Relaxed surfaces of Sc5Sb3S (P63/mcm)

Miller indices refer to the conventional cell with roughly a = 8.5 Å, c = 6.2 Å. A slab's termination, or an adsorbate's site, needn't be the most stable one. Unless it was free, the lattice is the bulk crystal's, which may come from another functional.

A (10-10) slab (4 S, 12 Sb and 20 Sc atoms), relaxed in RPBE:
36
Lattice="6.2494 0 0 0 8.5601 0 0 0 28.2251" pbc="T T F"
Sb 1.562 2.447 7.376
Sb 4.687 6.113 7.376
Sc 0 0 8.042
Sc 3.125 0 8.042
Sc 4.687 3.261 8.507
Sc 1.562 5.299 8.507
Sb 4.687 0.906 10.424
Sc 1.562 2.164 10.415
S 0 4.28 10.367
S 3.125 4.28 10.367
Sc 4.687 6.396 10.415
Sb 1.562 7.654 10.424
Sc 4.687 3.232 12.255
Sc 1.562 5.328 12.255
Sc 0 0 12.874
Sc 3.125 0 12.874
Sb 1.562 2.571 13.362
Sb 4.687 5.989 13.362
Sb 4.687 1.709 14.863
Sb 1.562 6.851 14.863
Sc 0 4.28 15.351
Sc 3.125 4.28 15.351
Sc 1.562 1.048 15.97
Sc 4.687 7.512 15.97
Sc 4.687 2.116 17.81
Sb 1.562 3.374 17.801
Sb 4.687 5.186 17.801
Sc 1.562 6.444 17.81
S 0 0 17.858
S 3.125 0 17.858
Sc 1.562 1.019 19.718
Sc 4.687 7.541 19.718
Sc 0 4.28 20.183
Sc 3.125 4.28 20.183
Sb 4.687 1.833 20.849
Sb 1.562 6.727 20.849

A (10-10) slab with O added as an adsorbate (1 O, 4 S, 12 Sb and 20 Sc atoms, net moment 1.4 μB), relaxed in RPBE with the first 18 atoms held:
37
Lattice="6.2494 0 0 0 8.5601 0 0 0 28.2251" pbc="T T F"
Sb 1.562 2.447 6.126
Sb 4.687 6.113 6.126
Sc 0 0 6.792
Sc 3.125 0 6.792
Sc 4.687 3.261 7.257
Sc 1.562 5.299 7.257
S 0 4.28 9.117
S 3.125 4.28 9.117
Sb 4.687 0.906 9.174
Sc 1.562 2.164 9.165
Sc 4.687 6.396 9.165
Sb 1.562 7.654 9.174
Sc 4.687 3.232 11.005
Sc 1.562 5.328 11.005
Sc 0 0 11.624
Sc 3.125 0 11.624
Sb 1.562 2.571 12.112
Sb 4.687 5.989 12.112
Sb 4.687 1.697 13.624
Sb 1.562 6.849 13.618
Sc 3.134 4.29 14.072
Sc 6.24 4.29 14.072
Sc 1.562 1.032 14.723
Sc 4.687 7.499 14.747
Sb 1.562 3.397 16.475
Sc 4.687 2.092 16.584
Sb 4.687 5.142 16.586
Sc 1.562 6.445 16.581
S 0.013 8.555 16.627
S 3.111 8.555 16.627
Sc 4.687 7.527 18.452
Sc 1.562 1.227 18.628
Sc 0.052 4.157 19.031
Sc 3.073 4.157 19.031
Sb 4.687 1.708 19.586
Sb 1.562 6.703 19.577
O 1.562 3.004 19.663
